Relaxed structures: Pt3Os on amorphous HfSiO4

The learned potential PET-MAD made the oxide and the electrode by melting and quenching. DFT then relaxed the atoms toward forces of 0.1 eV/Å.

A periodic stack of oxide and electrode (Hf19O76Os21Pt61Si19), relaxed in r2SCAN:
196
Lattice="10.5 0 0 0 10.5 0 0 0 27.4406" pbc="T T T"
O 1.23 0.73 0.009
Si 10.315 1.403 0.474
O 2.275 8.893 0.469
O 7.301 7.115 0.589
Hf 9.354 8.121 0.83
O 5.26 8.945 0.893
O 10.2 6.406 1.084
O 4.172 6.424 1.324
O 6.027 4.63 1.47
Hf 5.925 0.551 1.566
Si 6.516 8.169 1.555
O 7.592 9.426 1.664
O 3.769 0.579 1.802
O 3.396 3.892 1.906
O 10.379 1.292 2.062
Si 4.509 5.05 2.079
O 10.342 9.259 2.141
Hf 1.824 10.066 2.094
O 8.9 4.442 2.322
Si 9.805 5.768 2.525
O 7.699 1.391 2.587
O 5.485 2.236 2.657
Hf 7.254 3.415 2.736
Hf 3.558 2.223 2.985
O 8.797 7.052 2.959
O 6.294 7.641 3.063
Hf 9.066 0.096 3.277
O 2.432 8.678 3.302
O 0.569 5.78 3.49
O 1.964 0.912 3.666
O 4.662 5.263 3.668
Si 7.652 7.609 3.998
O 8.077 9.101 4.412
O 7.005 4.033 4.511
Si 2.71 8.396 4.88
O 9.625 0.749 4.97
O 3.799 1.923 4.954
Si 4.158 5.765 5.132
O 3.964 7.38 5.085
Si 2.583 0.884 5.238
O 7.489 6.576 5.197
O 9.987 4.234 5.279
Hf 0.919 5.69 5.447
O 2.765 5.044 5.497
O 3.063 9.851 5.515
O 1.4 7.705 5.584
Si 6.92 5.131 5.707
O 5.373 5.357 6.135
O 1.495 1.377 6.275
Pt 7.47 9.545 6.721
Si 9.457 4.25 6.807
Hf 10.138 1.023 6.876
O 7.87 4.644 6.902
O 10.432 5.489 7.302
Pt 5.289 0.566 7.535
O 9.674 2.815 7.486
Pt 1.443 8.385 7.874
Pt 9.558 9.388 8.459
Pt 7.718 0.909 8.604
Pt 5.872 2.891 8.786
Os 6.236 9.196 8.871
Pt 1.424 0.307 8.99
Pt 3.695 9.249 9.005
Pt 3.539 1.699 9.144
Pt 7.88 7.295 9.112
Pt 5.294 6.8 9.186
Pt 10.433 6.541 9.261
Pt 2.659 6.749 9.544
Pt 3.496 4.312 9.598
Pt 7.217 4.96 9.807
Pt 9.765 0.918 10.395
Pt 1.47 2.662 10.402
Pt 0.753 8.755 10.493
Pt 5.548 0.666 10.61
Os 7.751 2.538 10.588
Pt 9.664 4.434 10.691
Pt 7.778 9.575 10.928
Pt 5.32 8.427 11.247
Pt 5.384 3.829 11.273
Pt 1.586 5.18 11.487
Pt 4.062 6.169 11.847
Os 10.136 6.845 11.812
Os 3.691 1.914 11.925
Pt 7.595 7.002 11.887
Pt 1.475 0.485 12.138
Pt 2.721 8.583 12.183
Pt 9.541 2.333 12.55
Pt 7.645 4.402 12.647
Pt 9.755 9.43 12.58
Pt 7.125 1.084 12.685
Pt 4.647 10.19 13.019
Pt 1.512 3.023 13.164
Os 5.192 2.988 13.614
Pt 10.119 4.856 13.675
Os 5.727 5.644 13.8
Pt 1.212 7.008 13.873
Pt 6.387 8.292 13.931
Pt 3.224 4.821 14.092
Os 9.065 7.593 14.21
Pt 3.902 7.466 14.305
Pt 3.206 1.433 14.437
Pt 1.391 9.594 14.479
Os 8.184 10.012 14.648
Pt 7.746 2.707 14.718
Pt 10.243 1.351 15.002
Pt 5.9 0.888 15.084
Os 7.869 5.393 15.278
Pt 3.899 9.672 15.77
Pt 1.555 3.434 15.865
Pt 5.205 4.206 15.94
Os 10.244 6.062 16.017
Os 5.871 6.837 16.093
Os 9.476 3.665 16.303
Pt 2.315 6.401 16.255
Os 9.953 9.526 16.407
Os 1.835 0.753 16.527
Os 8.201 7.59 16.599
Os 6.402 9.343 16.599
Pt 8.219 1.058 16.802
Os 3.878 2.196 16.983
Os 1.823 8.803 17.121
Pt 7.016 3.322 17.728
Os 3.105 4.483 17.759
Os 8.483 5.435 17.852
Pt 4.412 8.061 17.851
Pt 5.889 0.875 18.061
Pt 10.322 7.565 18.222
Os 1.767 2.472 18.422
Pt 0.485 4.778 18.397
Pt 5.295 5.503 18.425
Pt 3.305 0.141 18.542
Pt 8.296 9.525 18.486
Pt 0.397 0.052 18.623
Pt 9.642 2.471 18.568
Pt 2.334 6.763 18.842
Pt 4.609 2.954 19.311
O 7.314 6.083 19.401
O 7.346 8.735 20.444
Si 7.201 7.107 20.606
O 4.604 9.967 20.75
O 5.598 3.467 21.35
Hf 4.662 5.343 21.291
O 2.776 5.938 21.312
O 5.743 7.032 21.353
O 8.269 6.638 21.733
O 2.094 9.739 21.73
O 8.299 2.863 21.766
Si 3.506 10.475 21.79
Hf 6.207 9.517 21.892
O 0.291 6.381 22.006
O 6.701 0.917 22.058
O 3.337 1.545 22.15
Si 6.712 2.581 22.074
O 9.803 8.867 22.067
O 1.368 3.905 22.223
Si 1.595 5.494 22.311
Si 9.554 7.305 22.372
O 0.239 1.3 22.836
Hf 0.692 9.8 23.065
O 4.327 9.821 23.178
Hf 1.989 2.402 23.31
O 4.548 5.249 23.278
Hf 8.94 2.015 23.411
O 7.037 8.609 23.54
O 6.807 2.863 23.707
O 1.89 5.829 23.9
O 9.357 7.325 24.043
O 1.356 8.476 24.418
O 2.315 0.463 24.483
O 9.773 3.23 24.641
Si 3.889 10.421 24.646
Si 7.861 7.821 24.667
O 2.766 3.395 24.777
O 7.938 1.02 25.021
O 4.867 1.097 25.039
Hf 3.685 5.144 24.992
O 10.234 10.405 25.005
O 7.407 6.461 25.343
Hf 0.714 6.718 25.371
Hf 6.24 2.365 25.614
O 3.637 9.309 25.803
Si 8.829 10.416 25.803
O 8.133 8.939 25.884
O 5.231 4.054 26.013
Si 9.44 3.833 26.121
O 10.078 5.289 26.096
O 4.962 6.568 26.115
Hf 1.525 9.696 26.146
O 2.437 6.473 26.315
O 7.813 3.849 26.396
O 0.087 8.262 26.668
Hf 6.518 5.503 26.809
O 10.082 2.844 27.244
O 9.161 0.341 27.335
Hf 3.797 7.692 27.327
O 6.311 1.423 27.405

A periodic stack of oxide and electrode (Hf19O76Os21Pt61Si19), relaxed in r2SCAN:
196
Lattice="10.5 0 0 0 10.5 0 0 0 27.4206" pbc="T T T"
O 0.76 3.376 0.191
O 1.089 6.475 0.207
O 1.779 9.461 0.207
O 8.113 10.383 0.285
O 3.176 4.378 0.498
O 4.535 10.303 0.561
O 6.851 7.531 0.804
O 2.845 1.727 0.906
Hf 5.124 8.36 0.906
Si 2.145 3.218 0.987
Hf 0.505 8.255 1.036
O 9.232 1.952 1.46
Hf 7.972 6.134 1.549
Si 8.897 0.392 1.601
O 5.28 2.657 2.013
O 9.089 4.35 1.971
O 10.223 10.023 1.961
O 6.45 5.085 2.315
O 4.085 7.408 2.286
Hf 4.387 0.956 2.377
O 9.509 7.204 2.515
O 1.801 3.383 2.594
O 5.67 9.781 2.652
O 1.704 8.52 2.902
O 8.017 0.325 2.966
Si 5.91 3.752 3.054
O 2.479 0.862 3.322
Hf 9.057 2.981 3.375
Si 3.064 7.738 3.434
O 7.469 8.227 3.584
Si 6.951 9.763 3.647
Si 1.794 2.29 3.771
O 7.177 3.037 3.808
Hf 0.758 10.108 3.884
O 0.262 1.67 3.967
Si 8.966 7.733 3.995
O 4.779 4.115 4.177
O 4.897 1.188 4.298
O 2.57 6.442 4.257
O 3.757 8.772 4.482
O 9.821 8.968 4.54
O 9.678 3.873 5.01
O 2.513 2.925 5.059
O 8.802 6.577 5.082
O 6.908 10.185 5.208
Si 3.92 3.677 5.472
O 1.728 9.825 5.658
Si 2.492 6.216 5.861
Si 3.144 9.068 5.955
Hf 5.529 0.909 6.09
O 0.97 5.912 6.243
O 3.492 5.026 6.269
Hf 9.643 5.283 6.281
O 4.765 2.743 6.489
O 2.946 7.595 6.633
O 4.21 10.017 6.688
Pt 8.165 0.488 6.979
Pt 0.481 0.478 7.072
Pt 7.511 6.228 8.321
Pt 7.242 3.473 8.599
Pt 7.276 9.011 8.607
Pt 9.918 9.026 8.622
Pt 9.534 1.754 8.732
Pt 1.904 2.045 8.815
Pt 4.649 2.304 8.831
Pt 9.646 4.519 8.863
Pt 1.722 4.714 8.879
Pt 1.979 9.894 8.948
Pt 4.763 10.024 8.886
Pt 1.506 7.302 8.965
Os 6.95 1.044 9.223
Pt 5.228 7.425 9.274
Pt 5.209 4.834 9.453
Os 9.646 6.784 10.024
Os 7.678 5.14 10.647
Pt 3.225 6.154 10.643
Os 3.187 3.52 10.7
Pt 0.471 3.272 10.761
Pt 8.579 10.143 10.849
Os 7.56 7.737 10.89
Pt 0.607 0.693 11.024
Pt 3.329 0.954 10.99
Pt 8.323 2.536 11.009
Os 0.635 8.645 10.973
Pt 3.313 8.795 10.968
Pt 5.643 2.367 11.254
Pt 5.868 9.888 11.286
Os 5.327 7.165 11.865
Pt 4.809 4.709 12.413
Pt 9.586 4.732 12.504
Pt 1.772 4.959 12.502
Pt 9.726 7.359 12.682
Pt 1.989 2.32 12.882
Pt 1.968 7.583 12.919
Pt 9.981 9.973 13.099
Pt 7.405 0.65 13.191
Pt 7.227 5.91 13.151
Os 2.277 10.194 13.171
Pt 9.792 2.124 13.282
Pt 7.047 3.285 13.318
Os 7.143 8.56 13.319
Pt 4.715 0.943 13.417
Os 4.464 8.773 13.495
Pt 3.295 4.199 14.576
Pt 0.615 3.96 14.832
Pt 0.689 6.727 15.006
Pt 3.353 6.879 15.088
Pt 8.518 4.582 15.208
Pt 8.637 7.247 15.208
Pt 2.919 1.613 15.301
Pt 5.79 4.529 15.347
Pt 5.969 7.18 15.251
Pt 0.788 10.312 15.289
Os 8.183 2.02 15.404
Pt 8.488 9.921 15.361
Pt 5.843 9.788 15.545
Os 5.769 1.947 15.57
Os 3.2 9.484 15.674
Os 2.085 5.097 16.702
Os 4.032 3.347 17.04
Pt 10.224 8.654 17.005
Os 7.353 5.954 17.195
Os 2.05 7.556 17.219
Os 4.403 0.661 17.294
Pt 9.881 0.908 17.278
Pt 1.41 2.672 17.326
Pt 10.13 5.899 17.31
Pt 9.229 3.437 17.466
Pt 4.414 6.05 17.54
Os 6.314 8.129 17.634
Pt 7.299 1.58 17.826
Pt 1.865 10.467 17.783
Os 3.986 8.711 18.031
Os 8.105 9.698 18.062
Pt 6.252 3.943 18.159
Pt 8.567 7.352 18.942
Pt 5.821 10.226 19.212
Pt 4.415 2.213 19.27
O 10.104 7.877 20.418
O 10.256 0.172 20.463
O 9.723 2.784 20.879
Si 9.954 9.286 21.242
O 9.341 5.432 21.279
Si 0.055 1.496 21.393
O 1.662 1.804 21.394
O 4.395 1.892 21.392
O 7.23 3.734 21.367
Si 8.813 3.947 21.613
O 8.468 9.135 21.909
Si 3.034 1.36 22.148
Hf 0.037 6.781 22.188
Hf 5.524 3.377 22.273
O 2.091 7.107 22.332
O 4.263 4.833 22.386
O 0.504 8.929 22.447
O 3.041 10.271 22.391
O 10.049 0.978 22.846
O 0.864 5.044 23.087
O 9.08 3.71 23.219
O 3.254 2.191 23.531
Hf 2.873 5.676 23.464
Hf 2.4 8.846 23.553
O 6.231 9.741 23.618
Hf 7.895 8.604 23.676
Si 10.455 4.013 23.987
O 6.733 6.977 23.952
O 9.535 7.182 23.959
O 0.892 2.719 24.129
O 6.083 3.22 24.106
O 4.04 7.335 24.097
Hf 0.073 0.841 24.723
O 1.265 9.771 24.835
Si 5.456 7.056 24.931
Si 2.673 2.668 24.999
O 8.73 9.981 25.018
O 2.742 4.331 25.075
O 1.669 6.73 25.096
Si 5.556 9.92 25.057
O 3.949 10.076 25.093
O 10.084 4.557 25.459
O 5.181 5.627 25.708
O 6.455 0.567 25.846
O 1.743 1.567 25.843
O 5.834 8.448 25.823
O 4.046 2.346 25.944
Hf 5.622 3.611 25.938
Hf 10.212 6.634 25.899
O 9.148 1.671 26.057
Si 8.049 0.439 26.181
Hf 2.782 5.931 26.726
Hf 2.945 0.246 26.816
O 7.246 3.359 26.936
O 9.759 8.213 26.957
O 3.839 7.467 27.103
O 8.84 5.652 27.232
Hf 9.263 3.585 27.381

A periodic stack of oxide and electrode (Hf19O76Os21Pt61Si19), relaxed in r2SCAN:
196
Lattice="10.5 0 0 0 10.5 0 0 0 27.2504" pbc="T T T"
O 5.505 9.553 0.081
Hf 1.18 2.226 0.35
O 3.381 5.494 0.493
Hf 10.1 6.49 0.642
O 9.754 2.074 0.652
O 1.07 7.861 0.845
Si 2.034 9.144 0.795
O 7.987 9.839 0.971
O 5.382 7.313 1.438
O 1.23 10.478 1.445
Si 5.008 8.889 1.494
O 8.709 7.298 1.619
O 3.404 9.007 1.681
O 2.173 2.672 2.02
O 7.566 3.073 2.041
O 0.184 5.154 1.993
Hf 4.302 5.884 2.121
O 4.711 3.69 2.233
Hf 8.11 8.861 2.737
O 5.906 9.466 2.708
Si 6.265 3.652 2.819
Si 3.485 2.658 2.884
O 4.294 1.298 3.038
O 6.351 5.283 3.021
Si 0.575 10.461 3.021
O 9.978 9.309 3.151
O 10.348 1.365 3.358
O 3.107 6.573 3.481
Si 10.417 5.245 3.571
O 7.657 0.321 3.897
Hf 8.577 2.035 3.852
O 8.824 5.063 3.852
O 1.837 10.221 3.992
O 7.534 7.448 4.143
Hf 5.575 0.423 4.243
O 6.373 2.777 4.157
Si 7.443 5.873 4.228
O 0.532 6.62 4.183
O 3.186 3.365 4.315
O 0.597 4.001 4.386
Si 2.068 6.761 4.727
O 4.289 9.601 4.88
Si 2.723 9.663 5.233
Si 1.976 3.961 5.253
O 6.878 5.133 5.525
O 2.223 8.138 5.542
O 8.393 2.447 5.724
O 2.323 5.479 5.695
O 5.382 1.429 6.042
Hf 6.555 3.343 6.345
O 2.566 0.209 6.471
O 1.924 2.955 6.506
O 4.656 3.765 6.783
Hf 3.678 1.969 7.038
Pt 9.128 7.222 7.34
Pt 8.686 1.89 7.796
Pt 6.768 8.369 7.786
Pt 9.078 9.742 8.229
Pt 1.278 0.027 8.316
Pt 0.671 2.793 8.312
Pt 5.353 5.239 8.354
Pt 8.072 5.103 8.48
Pt 1.014 7.843 8.475
Pt 4.272 7.757 8.615
Pt 0.31 5.355 8.736
Pt 6.636 0.29 8.838
Pt 3.986 0.349 9.127
Pt 6.779 2.971 9.371
Pt 4.061 3.13 9.505
Pt 2.92 5.655 9.516
Os 9.991 1.062 9.821
Os 6.6 6.951 9.81
Os 9.186 7.17 9.856
Pt 9.46 3.5 10.262
Pt 2.594 8.915 10.326
Pt 1.956 1.776 10.456
Os 0.015 9.213 10.584
Pt 5.223 9.074 10.733
Pt 7.884 9.294 10.771
Os 1.071 6.826 11.032
Os 5.559 1.357 11.063
Pt 1.349 4.225 11.139
Pt 5.051 5.233 11.236
Pt 7.799 5.24 11.351
Pt 8.138 1.361 11.699
Pt 3.287 0.265 12.091
Pt 3.52 7.186 12.151
Pt 0.176 0.726 12.324
Pt 3.807 2.909 12.292
Os 6.474 3.241 12.376
Pt 6.44 7.391 12.386
Pt 9.324 7.777 12.542
Os 1.381 8.886 12.756
Pt 6.268 10.148 12.974
Pt 9.106 3.506 13.097
Pt 0.4 5.571 13.148
Pt 1.274 2.912 13.451
Pt 3.115 5.037 13.722
Pt 8.829 10.044 13.891
Pt 7.585 5.566 14.076
Pt 3.959 9.067 14.058
Os 1.977 0.513 14.425
Pt 4.616 1.343 14.359
Pt 7.352 1.776 14.488
Pt 5.43 3.942 14.602
Pt 5.079 6.745 14.55
Pt 1.956 7.272 14.665
Os 7.388 8.123 14.8
Pt 9.701 6.891 15.146
Pt 10.154 1.581 15.202
Os 0.395 9.334 15.252
Pt 2.939 3.001 15.568
Pt 0.837 4.705 15.627
Os 6.049 10.152 15.721
Pt 8.659 3.898 15.804
Os 3.591 10.339 16.312
Pt 3.332 5.703 16.586
Pt 6.399 5.67 16.639
Pt 8.796 10.319 16.879
Pt 4.937 8.011 17.011
Os 6.983 1.694 17.117
Os 7.609 7.917 17.166
Pt 2.304 8.161 17.167
Pt 1.001 0.345 17.311
Pt 4.92 3.599 17.367
Os 8.976 5.835 17.54
Pt 10.221 8.143 17.496
Os 9.261 2.257 17.7
Pt 1.201 3.144 17.744
Os 3.24 1.707 17.795
Os 0.963 5.843 17.9
Os 6.35 9.918 18.119
Os 7.406 3.897 18.213
Pt 3.738 9.904 18.777
Pt 5.395 1.65 19.09
Pt 9.754 4.153 19.374
O 1.973 6.09 19.593
O 0.407 7.98 20.633
Si 1.095 6.547 20.84
O 6.28 9.563 20.938
O 0.091 5.266 21.237
O 8.92 9.575 21.178
O 3.491 10.467 21.169
O 7.769 7.199 21.33
O 0.888 10.426 21.53
O 2.131 2.349 21.582
O 6.579 4.54 21.594
Hf 8.325 5.283 21.629
Si 7.586 8.774 21.594
Si 10.407 9.145 21.662
Si 4.776 9.546 21.661
O 4.396 8 21.755
Si 2.223 0.759 21.865
O 1.933 6.52 22.263
Hf 1.752 4.144 22.498
O 3.652 4.755 22.486
O 8.904 3.786 22.953
Hf 5.426 4.104 23.14
O 10.363 8.431 23.119
O 4.966 10.226 23.124
O 8.422 1.011 23.232
O 7.307 8.974 23.227
Hf 3.852 6.898 23.308
O 0.238 2.151 23.515
O 6.207 2.38 23.492
O 2.413 0.669 23.55
Si 9.122 2.351 23.664
O 0.531 5.155 23.849
O 5.624 5.985 23.843
O 8.251 6.084 23.867
O 2.529 8.482 23.875
Hf 6.621 0.555 23.988
Hf 0.975 7.184 24.21
O 2.336 3.226 24.265
Si 1.553 1.808 24.407
Hf 6.873 7.48 24.486
O 4.945 8.207 24.729
O 2.719 6.136 24.875
Hf 9.417 4.932 24.98
Hf 3.664 9.749 24.956
O 8.841 2.869 25.228
O 4.746 3.822 25.211
O 4.773 1 25.324
O 7.355 0.133 25.763
O 1.282 1.226 25.841
O 10.298 6.687 25.779
Si 4.846 2.429 26.127
Hf 2.896 4.539 26.102
O 7.426 8.067 26.241
O 2.562 9.443 26.546
O 1.045 3.99 26.634
O 6.239 2.542 26.932
O 3.435 2.627 26.923
O 8.735 4.869 26.949
Si 7.122 9.537 26.922
Hf 8.181 2.969 27.247

A periodic stack of oxide and electrode (Hf19O76Os21Pt61Si19), relaxed in r2SCAN:
196
Lattice="10.5 0 0 0 10.5 0 0 0 26.7789" pbc="T T T"
O 9.063 2.707 0.056
O 3.051 0.194 0.428
Si 0.027 2.18 0.441
O 9.521 7.18 0.402
Hf 4.606 2.129 0.497
O 6.362 3.033 0.496
O 10.395 0.542 0.623
O 1.449 5.176 0.939
Si 7.857 3.311 0.965
O 8.14 4.872 1.108
Hf 0.715 6.98 1.302
O 6.554 8.025 1.316
O 9.089 9.248 1.749
O 5.681 0.856 1.848
O 1.259 9.156 1.787
Si 2.811 9.905 1.833
O 0.45 2.745 1.928
O 3.433 2.6 2.014
O 3.677 5.705 1.987
Hf 8.069 6.628 1.98
O 3.917 8.779 2.041
Si 10.378 10.137 2.006
O 8.011 2.375 2.42
Hf 2.248 4.005 2.384
O 9.898 6.474 2.829
Si 6.601 1.569 2.953
O 2.705 0.396 3.089
Hf 5.521 8.785 3.251
O 10.407 0.45 3.371
O 7.17 5.549 3.415
O 1.881 6.698 3.55
Si 3.483 6.179 3.564
O 7.517 8.097 3.697
O 7.119 0.269 3.841
Hf 10.014 2.518 3.88
O 5.913 2.613 3.945
O 0.932 4.089 3.985
O 4.649 7.172 4.038
O 3.349 4.662 4.197
O 4.679 10.02 4.535
Si 3.316 0.386 4.612
O 9.131 4.289 4.674
Hf 0.177 6.037 4.67
Si 7.735 5.146 4.84
O 10.063 8.447 4.949
Si 8.454 8.155 5.015
O 3.562 1.912 5.196
O 0.854 1.958 5.248
O 8.997 1.19 5.338
Si 7.584 0.409 5.415
O 8.541 6.541 5.477
O 2.188 10.106 5.479
Hf 0.296 10.427 5.703
Hf 5.406 2.933 5.841
Hf 2.128 3.535 5.802
O 6.672 4.489 5.816
O 7.823 9.367 5.932
O 1.245 5.374 6.164
O 6.515 1.255 6.272
O 3.902 4.1 6.674
Pt 4.741 9.577 8.107
Pt 0.178 0.609 8.231
Pt 3.498 1.609 8.244
Pt 0.926 5.706 8.229
Pt 5.571 6.677 8.181
Pt 0.335 8.337 8.27
Pt 1.251 3.012 8.392
Pt 6.194 1.302 8.496
Pt 8.596 5.631 8.64
Pt 3.004 7.433 8.579
Pt 8.984 2.909 8.72
Pt 6.355 4.064 8.676
Os 3.735 4.46 8.661
Os 2.332 9.892 8.746
Pt 8.212 8.276 9.07
Pt 8.437 0.322 9.719
Os 5.493 8.366 10.158
Os 4.646 2.926 10.343
Os 10.326 4.508 10.253
Os 6.755 6.182 10.414
Pt 0.526 9.64 10.619
Pt 1.329 6.677 10.655
Pt 2.793 1.144 10.824
Pt 7.303 2.533 10.791
Pt 4.035 6.157 10.754
Pt 5.584 0.386 10.904
Pt 0.035 1.946 10.851
Pt 2.277 3.982 10.95
Os 9.207 6.852 11.023
Pt 3.111 8.961 11.159
Os 7.439 9.018 11.64
Os 5.699 4.487 11.852
Os 8.276 4.718 11.875
Os 9.227 10.432 12.342
Pt 0.26 5.292 12.742
Pt 0.066 8.167 12.745
Pt 5.081 8.197 12.805
Pt 1.464 0.095 12.886
Pt 3.603 2.761 12.928
Pt 8.813 2.39 13.044
Pt 7.525 6.918 13.098
Pt 2.473 7.088 13.105
Pt 6.152 2.245 13.239
Pt 0.97 2.783 13.239
Pt 4.195 0.122 13.362
Pt 4.588 5.726 13.733
Pt 6.889 10.342 13.873
Pt 6.984 4.532 14.25
Pt 8.901 8.857 14.698
Pt 10.21 0.875 14.82
Pt 1.821 4.645 14.963
Pt 0.112 6.704 15.024
Pt 9.568 4.071 15.133
Pt 1.479 9.068 15.088
Pt 2.488 1.242 15.174
Pt 6.148 8.192 15.252
Pt 4.29 3.632 15.364
Os 7.797 1.908 15.507
Os 5.258 1.278 15.569
Pt 3.196 6.961 15.667
Os 8.136 6.383 15.77
Os 3.933 9.558 15.868
Os 5.615 5.799 16.175
Os 7.405 4.116 16.845
Os 8.757 10.376 16.834
Os 9.883 2.267 17.077
Pt 1.981 3.126 17.137
Os 0.7 0.124 17.167
Pt 10.172 8.181 17.267
Pt 1.227 5.921 17.474
Pt 5.838 10.262 17.59
Pt 4.843 7.786 17.731
Pt 7.572 8.2 17.709
Pt 2.26 8.527 17.695
Pt 3.218 0.632 17.823
Pt 5.037 2.735 17.769
Pt 3.802 5.206 17.867
Os 8.898 5.918 17.967
Pt 7.479 1.796 18.089
Pt 10.354 4.062 18.736
Pt 6.399 5.697 18.656
Pt 1.069 1.694 19.198
O 10.408 8.215 19.962
O 6.796 1.355 20.411
O 4.726 3.049 20.356
O 8.189 9.671 20.413
Si 9.614 9.252 20.954
Si 6.091 2.657 21.129
O 1.616 3.135 21.155
O 0.343 5.733 21.193
Si 0.465 7.307 21.237
O 5.698 9.497 21.232
Si 7.014 10.451 21.22
O 7.197 3.79 21.427
O 0.027 10.417 21.578
O 2.982 0.617 21.767
Hf 3.376 2.543 21.83
O 1.751 8.097 21.761
O 9.623 8.009 22.144
O 3.139 5.066 22.267
O 4.438 7.429 22.466
O 5.445 2.211 22.595
Hf 1.154 4.504 22.6
Si 5.484 8.657 22.621
Hf 1.688 9.958 22.567
O 7.489 0.271 22.719
O 6.911 8.006 22.997
Si 4.154 5.971 23.126
Hf 7.191 4.269 23.357
O 5.498 5.219 23.531
O 0.172 3.071 23.678
O 2.624 3.053 23.741
O 4.97 9.77 23.717
O 8.582 5.57 23.753
O 0.911 6.289 23.895
Hf 8.553 7.497 23.889
O 1.708 0.681 24.296
Hf 6.504 1.015 24.308
O 2.293 8.729 24.265
Si 1.36 2.288 24.467
O 7.327 2.754 24.518
O 3.39 6.311 24.59
Si 1.952 7.189 24.701
O 9.701 8.797 24.919
Hf 3.622 10.019 25.318
O 4.719 1.198 25.419
O 7.324 7.83 25.68
O 7.478 0.107 25.778
O 1.123 2.485 26.082
O 4.753 8.669 26.157
O 1.936 7.235 26.342
O 3.741 3.795 26.458
Hf 8.654 9.232 26.477
O 5.43 6.185 26.588
Si 5.951 7.691 26.583
Hf 3.545 5.638 26.705
